Relaxed crystal structures

Ca2Ta3N6 (C2/m), relaxed in r2SCAN:
{"group": "C2/m", "cell": {"a": 5.39, "b": 9.33, "c": 5.909, "beta": 107.56}, "sites": [["Ca", "4g", 0, 0.1673, 0], ["Ta", "2c", 0, 0, 0.5], ["Ta", "4h", 0, 0.6643, 0.5], ["N", "4i", 0.2598, 0, 0.2985], ["N", "8j", 0.2698, 0.3301, 0.2991]]}

KTa4C2N4 (P21/m), relaxed in r2SCAN:
{"group": "P2_1/m", "cell": {"a": 5.521, "b": 6.195, "c": 9.529, "beta": 102.44}, "sites": [["K", "2e", 0.2989, 0.25, 0.5051], ["Ta", "4f", 0.6904, 0.0015, 0.148], ["Ta", "2e", 0.1877, 0.25, 0.1419], ["Ta", "2e", 0.8087, 0.25, 0.8484], ["C", "2a", 0, 0, 0], ["C", "2e", 0.4991, 0.25, -0.0002], ["N", "4f", 0.4219, -0.0004, 0.2531], ["N", "2e", 0.9219, 0.25, 0.2492], ["N", "2e", 0.0812, 0.25, 0.7477]]}

Na6Hf6Ta15N28 (P-3), relaxed in r2SCAN:
{"group": "P-3", "cell": {"a": 8.157, "c": 11.13}, "sites": [["Na", "6g", 0.2763, 0.8602, 0.5001], ["Hf", "6g", 0.2849, 0.8571, -0.0006], ["Ta", "1a", 0, 0, 0], ["Ta", "6g", 0.8117, 0.7639, 0.2436], ["Ta", "6g", 0.5225, 0.9054, 0.244], ["Ta", "2d", "2/3", "1/3", 0.2437], ["N", "6g", 0.1875, 0.235, 0.1122], ["N", "6g", 0.4756, 0.095, 0.1147], ["N", "2d", "1/3", "2/3", 0.1142], ["N", "6g", 0.1928, 0.2412, 0.3402], ["N", "6g", 0.4754, 0.0944, 0.3442], ["N", "2d", "1/3", "2/3", 0.3442]]}

NaHf2TaN4 (P63/mmc), relaxed in r2SCAN:
{"group": "P6_3/mmc", "cell": {"a": 3.155, "c": 22.084}, "sites": [["Na", "2a", 0, 0, 0], ["Ta", "2c", "1/3", "2/3", 0.25], ["Hf", "4f", "2/3", "1/3", 0.1255], ["N", "4f", "1/3", "2/3", 0.0794], ["N", "4e", 0, 0, 0.19]]}

Na2Ti4Nb5N11 (P-6m2), relaxed in r2SCAN:
{"group": "P-6m2", "cell": {"a": 2.996, "c": 29.974}, "sites": [["Nb", "1e", "2/3", "1/3", 0], ["N", "2g", 0, 0, 0.0464], ["Nb", "2h", "1/3", "2/3", 0.0932], ["N", "2g", 0, 0, 0.1379], ["Ti", "2i", "2/3", "1/3", 0.1823], ["N", "2h", "1/3", "2/3", 0.2144], ["Na", "2g", 0, 0, 0.2725], ["N", "2i", "2/3", "1/3", 0.3311], ["Ti", "2h", "1/3", "2/3", 0.363], ["N", "2g", 0, 0, 0.4075], ["Nb", "2i", "2/3", "1/3", 0.4523], ["N", "1b", 0, 0, 0.5]]}

Na2Ti4Nb4VN11 (R-3m), relaxed in r2SCAN:
{"group": "R-3m", "cell": {"a": 2.998, "c": 88.561}, "sites": [["V", "3a", 0, 0, 0], ["N", "6c", 0, 0, 0.3473], ["Nb", "6c", 0, 0, 0.6959], ["N", "6c", 0, 0, 0.3779], ["Ti", "6c", 0, 0, 0.0596], ["N", "6c", 0, 0, 0.737], ["Na", "6c", 0, 0, 0.4234], ["N", "6c", 0, 0, 0.1099], ["Ti", "6c", 0, 0, 0.7873], ["N", "6c", 0, 0, 0.4691], ["Nb", "6c", 0, 0, 0.1509], ["N", "3b", 0, 0, 0.5]]}

Na2Ti4Nb4VN11 (R-3m), relaxed in LDA:
{"group": "R-3m", "cell": {"a": 2.957, "c": 86.924}, "sites": [["V", "3a", 0, 0, 0], ["N", "6c", 0, 0, 0.3468], ["Nb", "6c", 0, 0, 0.6956], ["N", "6c", 0, 0, 0.3775], ["Ti", "6c", 0, 0, 0.0593], ["N", "6c", 0, 0, 0.737], ["Na", "6c", 0, 0, 0.4233], ["N", "6c", 0, 0, 0.1096], ["Ti", "6c", 0, 0, 0.7873], ["N", "6c", 0, 0, 0.469], ["Nb", "6c", 0, 0, 0.1508], ["N", "3b", 0, 0, 0.5]]}

NaMg2Ti2Nb6N11 (R-3m), relaxed in r2SCAN:
{"group": "R-3m", "cell": {"a": 3.002, "c": 88.723}, "sites": [["Na", "3a", 0, 0, 0], ["N", "6c", 0, 0, 0.3531], ["Ti", "6c", 0, 0, 0.6972], ["N", "6c", 0, 0, 0.0455], ["Nb", "6c", 0, 0, 0.3941], ["N", "6c", 0, 0, 0.0754], ["Mg", "6c", 0, 0, 0.7568], ["N", "6c", 0, 0, 0.4388], ["Nb", "6c", 0, 0, 0.1198], ["N", "6c", 0, 0, 0.4691], ["Nb", "6c", 0, 0, 0.8177], ["N", "3b", 0, 0, 0.5]]}

NaSc2Ti4Nb4N11 (P-3m1), relaxed in r2SCAN:
{"group": "P-3m1", "cell": {"a": 3.03, "c": 29.084}, "sites": [["Na", "1a", 0, 0, 0], ["N", "2d", "1/3", "2/3", 0.0602], ["Ti", "2d", "2/3", "1/3", 0.0922], ["N", "2c", 0, 0, 0.1383], ["Sc", "2d", "1/3", "2/3", 0.1828], ["N", "2d", "2/3", "1/3", 0.2288], ["Nb", "2c", 0, 0, 0.2747], ["N", "2d", "2/3", "1/3", 0.3217], ["Ti", "2d", "1/3", "2/3", 0.3641], ["N", "2c", 0, 0, 0.406], ["Nb", "2d", "2/3", "1/3", 0.4521], ["N", "1b", 0, 0, 0.5]]}

NaSc2Ti4Nb4N11 (P63mc), relaxed in r2SCAN:
{"group": "P6_3mc", "cell": {"a": 3.043, "c": 57.517}, "sites": [["Na", "2a", 0, 0, -0.0019], ["N", "2b", "1/3", "2/3", 0.0289], ["Ti", "2b", "1/3", "2/3", 0.5451], ["N", "2a", 0, 0, 0.0682], ["Nb", "2b", "1/3", "2/3", 0.0916], ["N", "2a", 0, 0, 0.1149], ["Sc", "2b", "1/3", "2/3", 0.6377], ["N", "2b", "1/3", "2/3", 0.1606], ["Nb", "2a", 0, 0, 0.184], ["N", "2b", "1/3", "2/3", 0.2074], ["Sc", "2b", "1/3", "2/3", 0.7302], ["N", "2a", 0, 0, 0.2531], ["Nb", "2b", "1/3", "2/3", 0.2764], ["N", "2a", 0, 0, 0.2999], ["Ti", "2b", "1/3", "2/3", 0.8223], ["N", "2b", "1/3", "2/3", 0.3421], ["Ti", "2a", 0, 0, 0.363], ["N", "2b", "1/3", "2/3", 0.8844], ["Ti", "2b", "1/3", "2/3", 0.4059], ["N", "2a", 0, 0, 0.4261], ["Nb", "2b", "1/3", "2/3", 0.9493], ["N", "2b", "1/3", "2/3", 0.4687]]}

NaSc2Ti6Mo2N11 (R-3m), relaxed in r2SCAN:
{"group": "R-3m", "cell": {"a": 2.998, "c": 85.099}, "sites": [["Na", "3a", 0, 0, 0], ["N", "6c", 0, 0, 0.6866], ["Mo", "6c", 0, 0, 0.3674], ["N", "6c", 0, 0, 0.716], ["Sc", "6c", 0, 0, 0.0653], ["N", "6c", 0, 0, 0.414], ["Ti", "6c", 0, 0, 0.762], ["N", "6c", 0, 0, 0.1094], ["Ti", "6c", 0, 0, 0.4568], ["N", "6c", 0, 0, 0.8047], ["Ti", "6c", 0, 0, 0.1525], ["N", "3b", 0, 0, 0.5]]}

NaSc2Ti6Mo2N11 (R-3m), relaxed in r2SCAN:
{"group": "R-3m", "cell": {"a": 3.032, "c": 84.248}, "sites": [["Na", "3a", 0, 0, 0], ["N", "6c", 0, 0, 0.6875], ["Ti", "6c", 0, 0, 0.3653], ["N", "6c", 0, 0, 0.0476], ["Mo", "6c", 0, 0, 0.7296], ["N", "6c", 0, 0, 0.4119], ["Ti", "6c", 0, 0, 0.0918], ["N", "6c", 0, 0, 0.7729], ["Sc", "6c", 0, 0, 0.4556], ["N", "6c", 0, 0, 0.138], ["Ti", "6c", 0, 0, 0.8191], ["N", "3b", 0, 0, 0.5]]}
